Relaxed structures: R-3m CsICl2(10-11) on Fm-3m PbSe(110)

4 cells of CsICl2(10-11) on 4 of PbSe(110), with [1-10-1] along [1-1-1]; the film is strained by −1.5% and −2.6% in the plane and +1.6% along its normal. The learned potential PET-MAD placed the film on the substrate, for up to three pairs of terminations. DFT then relaxed up to 6 Å on each side of the interface, with the rest of the substrate held and the rest of the film rigid, and the same atoms of each slab alone.

The interface (32 Cl, 16 Cs, 16 I, 44 Pb and 44 Se atoms), relaxed in r2SCAN+rVV10:
152
Lattice="8.6904 6.145 0 -8.6904 6.145 0 0 0 57.6" pbc="T T F"
Se -0.003 2.986 6.649
Se -4.348 9.132 6.649
Se -0.003 9.132 6.649
Se 4.342 9.132 6.649
Pb 0.002 0.197 6.687
Pb -4.343 6.342 6.687
Pb 0.002 6.342 6.687
Pb 4.347 6.342 6.687
Pb -2.175 3.083 8.593
Pb 2.17 3.083 8.593
Se -6.516 6.138 8.617
Se -2.171 6.138 8.617
Se 2.174 6.138 8.617
Se 6.519 6.138 8.617
Pb -2.175 9.228 8.593
Pb 2.17 9.228 8.593
Pb 0.001 0.026 11
Se 0.002 3.039 11.001
Pb -4.344 6.171 11
Pb 0.001 6.171 11
Pb 4.347 6.171 11
Se -4.343 9.184 11.001
Se 0.002 9.184 11.001
Se 4.347 9.184 11.001
Pb -2.173 3.072 13.083
Pb 2.173 3.072 13.083
Se -6.518 6.145 13.083
Se -2.173 6.145 13.083
Se 2.173 6.145 13.083
Se 6.518 6.145 13.083
Pb -2.173 9.217 13.083
Pb 2.173 9.217 13.083
Pb 0 0 15.255
Se -4.345 3.072 15.255
Se 0 3.072 15.255
Se 4.345 3.072 15.255
Pb -4.345 6.145 15.255
Pb 0 6.145 15.255
Pb 4.345 6.145 15.255
Se 0 9.217 15.255
Pb -2.173 3.072 17.428
Pb 2.173 3.072 17.428
Se -6.518 6.145 17.428
Se -2.173 6.145 17.428
Se 2.173 6.145 17.428
Se 6.518 6.145 17.428
Pb -2.173 9.217 17.428
Pb 2.173 9.217 17.428
Pb 0 0 19.6
Se -4.345 3.072 19.6
Se 0 3.072 19.6
Se 4.345 3.072 19.6
Pb -4.345 6.145 19.6
Pb 0 6.145 19.6
Pb 4.345 6.145 19.6
Se 0 9.217 19.6
Pb -2.173 3.072 21.773
Pb 2.173 3.072 21.773
Se -6.518 6.145 21.773
Se -2.173 6.145 21.773
Se 2.173 6.145 21.773
Se 6.518 6.145 21.773
Pb -2.173 9.217 21.773
Pb 2.173 9.217 21.773
Se 0.003 3.072 23.836
Se 4.346 3.089 23.816
Se 0.023 9.22 23.791
Se -4.298 3.082 23.935
Pb -4.299 6.168 24
Pb 4.308 6.161 24.049
Pb 8.646 6.157 23.988
Pb 0.001 6.085 24.084
Se -6.539 6.166 26.026
Pb 2.261 3.116 26.073
Pb -2.139 9.195 26.097
Pb -2.477 3.055 26.241
Se -2.189 6.149 26.161
Se 6.447 6.132 26.212
Se 2.18 6.153 26.175
Pb 2.114 9.203 26.252
Se -4.208 9.138 27.939
Se -0.036 3.126 28.046
Se -0.13 9.327 28.117
Se 4.208 9.184 28.187
Pb 0.032 0.095 28.277
Pb -4.505 5.97 28.314
Pb 0.095 6.53 28.618
Pb 4.434 5.778 28.764
I 1.635 3.621 29.964
Cl 6.714 6.67 30.203
Cl -6.611 5.9 30.314
I -2.354 6.22 30.596
Cl 1.386 7.327 30.924
Cl 4.353 4.484 31.303
Cs -0.505 10.21 32.083
Cs 4.091 7.513 32.86
Cs -4.902 7.676 32.907
Cs -0.27 4.595 33.125
Cl -1.401 1.293 34.002
Cl -5.819 4.466 34.087
Cl -1.552 7.648 34.269
Cl 2.749 4.552 34.444
I -3.561 4.489 35.243
I 0.798 1.357 35.258
I 0.774 7.654 35.331
I 5.123 4.533 35.383
Cl -1.262 4.516 36.41
Cl -5.607 7.588 36.41
Cl 3.084 7.588 36.41
Cl -1.261 10.661 36.41
Cs 1.888 4.521 37.85
Cs -2.457 7.594 37.85
Cs 6.233 7.594 37.85
Cs 1.888 10.666 37.85
Cl 0.694 1.453 39.29
Cl -3.651 4.526 39.29
Cl 5.039 4.526 39.29
Cl 0.694 7.598 39.29
I -1.346 4.523 40.361
I -5.692 7.596 40.361
I 2.999 7.596 40.361
I -1.346 10.668 40.361
Cl 0.962 4.516 41.428
Cl -3.384 7.588 41.428
Cl 5.307 7.588 41.428
Cl 0.962 10.661 41.428
Cs -0.234 1.449 42.869
Cs -4.579 4.521 42.869
Cs 4.111 4.521 42.869
Cs -0.234 7.594 42.869
Cl -1.428 4.526 44.309
Cl -5.773 7.598 44.309
Cl 2.917 7.598 44.309
Cl -1.428 10.671 44.309
I 0.882 4.491 45.345
I -3.464 7.564 45.345
I 5.188 7.64 45.482
I 0.842 10.712 45.482
Cl 3.215 4.5 46.361
Cl -1.131 7.572 46.361
Cl -1.249 1.512 46.707
Cl -5.594 4.584 46.707
Cs 6.304 4.457 47.773
Cs 1.959 7.53 47.773
Cs 2.164 1.62 48.031
Cs -2.181 4.693 48.031
Cl 0.923 4.467 49.51
Cl -3.422 7.54 49.51
I 3.344 5.124 50.32
I -1.001 8.196 50.32
Cl 5.674 5.849 50.854
Cl 1.328 8.921 50.854

The strained slab of R-3m CsICl2(10-11) alone (32 Cl, 16 Cs and 16 I atoms), relaxed in r2SCAN+rVV10:
64
Lattice="8.6904 6.145 0 -8.6904 6.145 0 0 0 33.6" pbc="T T F"
I 3.885 4.441 6.708
I -0.346 7.555 6.709
Cl 1.815 2.917 6.845
Cl 5.948 5.959 6.765
Cl -2.432 6.052 6.821
Cl 1.707 9.092 6.774
Cs -4.707 7.525 8.944
Cs 3.856 7.567 8.937
Cs -0.477 10.671 8.899
Cs -0.364 4.481 8.977
Cl -1.55 1.433 10.289
Cl -5.899 4.503 10.302
Cl 2.74 4.506 10.447
Cl -1.6 7.598 10.433
I 0.749 1.43 11.393
I -3.599 4.503 11.399
I 5.07 4.519 11.435
I 0.724 7.599 11.433
Cl -1.294 4.513 12.496
Cl -5.639 7.586 12.496
Cl 3.051 7.586 12.496
Cl -1.294 10.659 12.496
Cs 1.855 4.519 13.937
Cs -2.49 7.591 13.937
Cs 6.2 7.591 13.937
Cs 1.855 10.664 13.937
Cl 0.661 1.451 15.377
Cl -3.684 4.523 15.377
Cl 5.006 4.523 15.377
Cl 0.661 7.596 15.377
I -1.379 4.521 16.448
I -5.724 7.593 16.448
I 2.966 7.593 16.448
I -1.379 10.666 16.448
Cl 0.929 4.513 17.515
Cl -3.416 7.586 17.515
Cl 5.274 7.586 17.515
Cl 0.929 10.659 17.515
Cs -0.267 1.446 18.956
Cs -4.612 4.519 18.956
Cs 4.079 4.519 18.956
Cs -0.267 7.591 18.956
Cl -1.461 4.523 20.396
Cl -5.806 7.596 20.396
Cl 2.884 7.596 20.396
Cl -1.461 10.668 20.396
I 0.849 4.489 21.432
I -3.496 7.561 21.432
I 5.155 7.637 21.569
I 0.809 10.71 21.569
Cl 3.182 4.497 22.448
Cl -1.164 7.57 22.448
Cl -1.282 1.509 22.794
Cl -5.627 4.582 22.794
Cs 6.271 4.455 23.86
Cs 1.926 7.527 23.86
Cs 2.131 1.618 24.118
Cs -2.214 4.69 24.118
Cl 0.89 4.465 25.597
Cl -3.455 7.537 25.597
I 3.311 5.121 26.407
I -1.034 8.194 26.407
Cl 5.641 5.846 26.941
Cl 1.296 8.919 26.941

The interface (32 Cl, 16 Cs, 16 I, 44 Pb and 44 Se atoms), relaxed in r2SCAN+rVV10:
152
Lattice="8.6904 6.145 0 -8.6904 6.145 0 0 0 60.48" pbc="T T F"
Se -0.003 2.986 7.92
Se -4.348 9.132 7.92
Se -0.003 9.132 7.92
Se 4.342 9.132 7.92
Pb 0.002 0.197 7.958
Pb -4.343 6.342 7.958
Pb 0.002 6.342 7.958
Pb 4.347 6.342 7.958
Pb -2.175 3.083 9.864
Pb 2.17 3.083 9.864
Se -6.516 6.138 9.888
Se -2.171 6.138 9.888
Se 2.174 6.138 9.888
Se 6.519 6.138 9.888
Pb -2.175 9.228 9.864
Pb 2.17 9.228 9.864
Pb 0.001 0.026 12.271
Se 0.002 3.039 12.272
Pb -4.344 6.171 12.271
Pb 0.001 6.171 12.271
Pb 4.347 6.171 12.271
Se -4.343 9.184 12.272
Se 0.002 9.184 12.272
Se 4.347 9.184 12.272
Pb -2.173 3.072 14.354
Pb 2.173 3.072 14.354
Se -6.518 6.145 14.354
Se -2.173 6.145 14.354
Se 2.173 6.145 14.354
Se 6.518 6.145 14.354
Pb -2.173 9.217 14.354
Pb 2.173 9.217 14.354
Pb 0 0 16.526
Se -4.345 3.072 16.526
Se 0 3.072 16.526
Se 4.345 3.072 16.526
Pb -4.345 6.145 16.526
Pb 0 6.145 16.526
Pb 4.345 6.145 16.526
Se 0 9.217 16.526
Pb -2.173 3.072 18.699
Pb 2.173 3.072 18.699
Se -6.518 6.145 18.699
Se -2.173 6.145 18.699
Se 2.173 6.145 18.699
Se 6.518 6.145 18.699
Pb -2.173 9.217 18.699
Pb 2.173 9.217 18.699
Pb 0 0 20.871
Se -4.345 3.072 20.871
Se 0 3.072 20.871
Se 4.345 3.072 20.871
Pb -4.345 6.145 20.871
Pb 0 6.145 20.871
Pb 4.345 6.145 20.871
Se 0 9.217 20.871
Pb -2.173 3.072 23.044
Pb 2.173 3.072 23.044
Se -6.518 6.145 23.044
Se -2.173 6.145 23.044
Se 2.173 6.145 23.044
Se 6.518 6.145 23.044
Pb -2.173 9.217 23.044
Pb 2.173 9.217 23.044
Se -4.333 3.07 25.102
Se -0.027 3.063 25.083
Se -4.345 9.207 25.067
Se 0.015 9.207 25.092
Pb -0.035 6.147 25.211
Pb 8.669 6.143 25.226
Pb 4.371 6.163 25.23
Pb -4.329 6.146 25.252
Se -6.56 6.134 27.407
Se -2.15 6.132 27.394
Se 2.215 6.138 27.414
Se 6.493 6.134 27.434
Pb -2.157 9.207 27.44
Pb 2.099 3.062 27.453
Pb 2.178 9.236 27.536
Pb -2.15 3.074 27.598
Se -4.365 9.12 29.171
Se -0.054 9.19 29.405
Se 0.05 3.03 29.483
Pb 4.232 6.241 29.512
Se 4.354 9.163 29.467
Pb 0.087 0.075 29.622
Pb -4.402 6.175 29.591
Pb 0.075 6.252 29.612
Cl -6.497 5.918 31.561
Cl 2.053 6.663 31.71
I -2.126 6.186 31.913
Cl 7.143 6.105 32.249
Cl 3.004 3.095 32.326
I 5.114 4.4 32.381
Cs 0.424 9.489 33.109
Cs 0.241 4.187 34.109
Cs 4.446 7.392 34.371
Cs -4.365 7.27 34.578
Cl -1.015 7.299 35.537
Cl -5.432 4.212 35.633
Cl -1.067 1.211 35.667
Cl 3.238 4.307 35.775
I -3.098 4.239 36.727
I 1.242 7.333 36.711
I 1.2 1.177 36.759
I 5.599 4.272 36.77
Cl -0.809 4.255 37.839
Cl -5.154 7.328 37.839
Cl 3.536 7.328 37.839
Cl -0.809 10.4 37.839
Cs 2.341 4.26 39.279
Cs -2.005 7.333 39.279
Cs 6.686 7.333 39.279
Cs 2.341 10.405 39.279
Cl 1.147 1.192 40.72
Cl -3.199 4.265 40.72
Cl 5.492 4.265 40.72
Cl 1.147 7.337 40.72
I -0.894 4.263 41.791
I -5.239 7.335 41.791
I 3.452 7.335 41.791
I -0.894 10.408 41.791
Cl 1.414 4.255 42.858
Cl -2.931 7.328 42.858
Cl 5.76 7.328 42.858
Cl 1.414 10.4 42.858
Cs 0.219 1.188 44.298
Cs -4.126 4.26 44.298
Cs 4.564 4.26 44.298
Cs 0.219 7.333 44.298
Cl -0.975 4.265 45.739
Cl -5.321 7.337 45.739
Cl 3.37 7.337 45.739
Cl -0.975 10.41 45.739
I 1.343 4.239 46.762
I -3.002 7.312 46.762
I 5.627 7.37 46.935
I 1.282 10.443 46.935
Cl 3.678 4.261 47.771
Cl -0.667 7.334 47.771
Cl -0.822 1.235 48.185
Cl -5.167 4.308 48.185
Cs -1.747 4.439 49.335
Cs 2.414 7.22 49.286
Cs -6.092 7.511 49.335
Cs -1.932 10.292 49.286
Cl 1.296 4.154 50.864
Cl -3.05 7.227 50.864
I 3.728 4.654 51.786
I -0.618 7.726 51.786
Cl 6.057 5.201 52.464
Cl 1.712 8.274 52.464

The strained slab of R-3m CsICl2(10-11) alone (32 Cl, 16 Cs and 16 I atoms), relaxed in r2SCAN+rVV10:
64
Lattice="8.6904 6.145 0 -8.6904 6.145 0 0 0 34.56" pbc="T T F"
Cl -3.541 6.174 6.661
I -1.245 6.831 7.308
I 4.351 4.136 7.459
Cl 6.42 5.67 7.516
Cl 2.274 2.639 7.598
Cl 1.215 7.379 8.213
Cs -0.066 10.238 9.587
Cs 0.168 4.31 9.692
Cs 4.289 7.252 9.671
Cs -4.286 7.302 9.789
Cl -1.045 1.139 10.951
Cl -5.422 4.192 10.999
Cl 3.199 4.245 11.226
Cl -1.15 7.305 11.239
I 1.211 1.137 12.122
I -3.125 4.195 12.133
I 5.535 4.25 12.21
I 1.174 7.314 12.245
Cl -0.837 4.226 13.267
Cl -5.182 7.298 13.267
Cl 3.508 7.298 13.267
Cl -0.837 10.371 13.267
Cs 2.313 4.231 14.708
Cs -2.032 7.303 14.708
Cs 6.658 7.303 14.708
Cs 2.313 10.376 14.708
Cl 1.119 1.163 16.148
Cl -3.227 4.235 16.148
Cl 5.464 4.235 16.148
Cl 1.119 7.308 16.148
I -0.922 4.233 17.219
I -5.267 7.306 17.219
I 3.424 7.306 17.219
I -0.922 10.378 17.219
Cl 1.386 4.226 18.286
Cl -2.959 7.298 18.286
Cl 5.732 7.298 18.286
Cl 1.386 10.371 18.286
Cs 0.191 1.158 19.726
Cs -4.154 4.231 19.726
Cs 4.536 4.231 19.726
Cs 0.191 7.303 19.726
Cl -1.003 4.235 21.167
Cl -5.349 7.308 21.167
Cl 3.342 7.308 21.167
Cl -1.003 10.38 21.167
I 1.315 4.21 22.191
I -3.03 7.282 22.191
I 5.599 7.341 22.363
I 1.254 10.414 22.363
Cl 3.65 4.232 23.199
Cl -0.695 7.304 23.199
Cl -0.85 1.205 23.613
Cl -5.195 4.278 23.613
Cs 2.386 7.19 24.714
Cs -1.96 10.262 24.714
Cs -1.775 4.409 24.763
Cs -6.12 7.481 24.763
Cl 1.267 4.125 26.292
Cl -3.078 7.197 26.292
I 3.7 4.624 27.215
I -0.646 7.697 27.215
Cl 6.029 5.172 27.892
Cl 1.684 8.244 27.892
